Relaxed structures: GaP/In0.3125Ga0.6875P on GaP(001)

Each layer is strained to the substrate's lattice, and an alloy is one quasirandom cell.

A superlattice of the two layers (Ga39In9P48), relaxed in r2SCAN:
96
Lattice="7.6863 0 0 0 7.6863 0 0 0 33.4365" pbc="T T T"
Ga 0.026 3.86 0.698
Ga 3.822 3.86 0.709
Ga 0.024 7.669 0.651
Ga 3.821 7.669 0.696
P 5.77 3.845 2.027
P 5.776 7.684 2.007
P 1.92 3.862 2.077
P 1.912 7.667 2.055
Ga 1.919 1.917 3.393
Ga 5.769 1.917 3.375
Ga 1.919 5.769 3.428
Ga 5.77 5.769 3.381
P 3.848 1.919 4.738
P 7.682 1.92 4.742
P 3.855 5.768 4.751
P 7.676 5.766 4.756
Ga 3.848 0.003 6.1
Ga 7.682 0.003 6.1
Ga 3.848 3.84 6.099
Ga 7.682 3.84 6.099
P 1.92 0.001 7.447
P 5.766 0.002 7.453
P 1.919 3.843 7.451
P 5.767 3.842 7.457
Ga 1.917 1.918 8.804
Ga 5.768 1.918 8.804
Ga 1.917 5.768 8.805
Ga 5.768 5.768 8.805
P 3.845 1.919 10.144
P 3.844 5.768 10.149
P 7.683 1.912 10.165
P 7.684 5.775 10.169
Ga 3.846 0.004 11.5
Ga 7.681 0.004 11.546
Ga 3.846 3.84 11.488
Ga 7.68 3.84 11.502
P 1.927 3.835 12.829
P 1.946 0.009 12.872
P 5.737 0.003 12.893
P 5.756 3.842 12.852
Ga 1.944 1.943 14.218
Ga 5.738 1.943 14.236
Ga 1.942 5.745 14.181
Ga 5.738 5.746 14.229
P 0.006 1.923 15.52
P 0.021 5.762 15.488
P 3.831 2.019 15.625
P 3.813 5.676 15.591
In 0.032 3.858 17.085
Ga 3.81 3.865 17.086
In 0.039 7.67 17.08
In 3.809 7.676 17.088
P 5.67 3.932 18.497
P 2.011 3.841 18.625
P 5.77 7.594 18.593
P 1.922 0.007 18.723
Ga 1.941 1.943 20.039
In 5.755 1.944 19.999
Ga 1.936 5.746 20.023
Ga 5.748 5.74 19.969
P 7.659 5.745 21.348
P 3.869 5.759 21.368
P 0.084 1.932 21.468
P 3.766 1.923 21.488
Ga 3.852 3.875 22.766
Ga 7.677 3.873 22.768
Ga 7.676 7.649 22.765
Ga 3.851 7.65 22.764
P 5.761 3.844 24.142
P 1.924 3.942 24.069
P 1.933 7.579 24.087
P 5.747 0 24.161
In 1.942 1.93 25.53
Ga 5.741 1.938 25.534
Ga 1.941 5.747 25.513
Ga 5.746 5.75 25.522
P 0.015 5.763 26.812
P 7.587 1.914 26.938
P 3.828 5.68 26.907
P 3.937 2.018 27.033
In 0.009 3.881 28.446
Ga 3.844 3.89 28.44
In 3.841 7.652 28.448
In 0.01 7.639 28.452
P 2.02 3.847 29.946
P 5.671 3.967 29.89
P 5.768 7.567 29.999
P 1.928 0.004 30.053
Ga 1.948 1.949 31.361
In 5.751 1.952 31.351
Ga 1.943 5.744 31.356
Ga 5.744 5.738 31.401
P 0.012 5.737 32.719
P 0.098 1.946 32.793
P 3.755 1.928 32.834
P 3.832 5.757 32.761
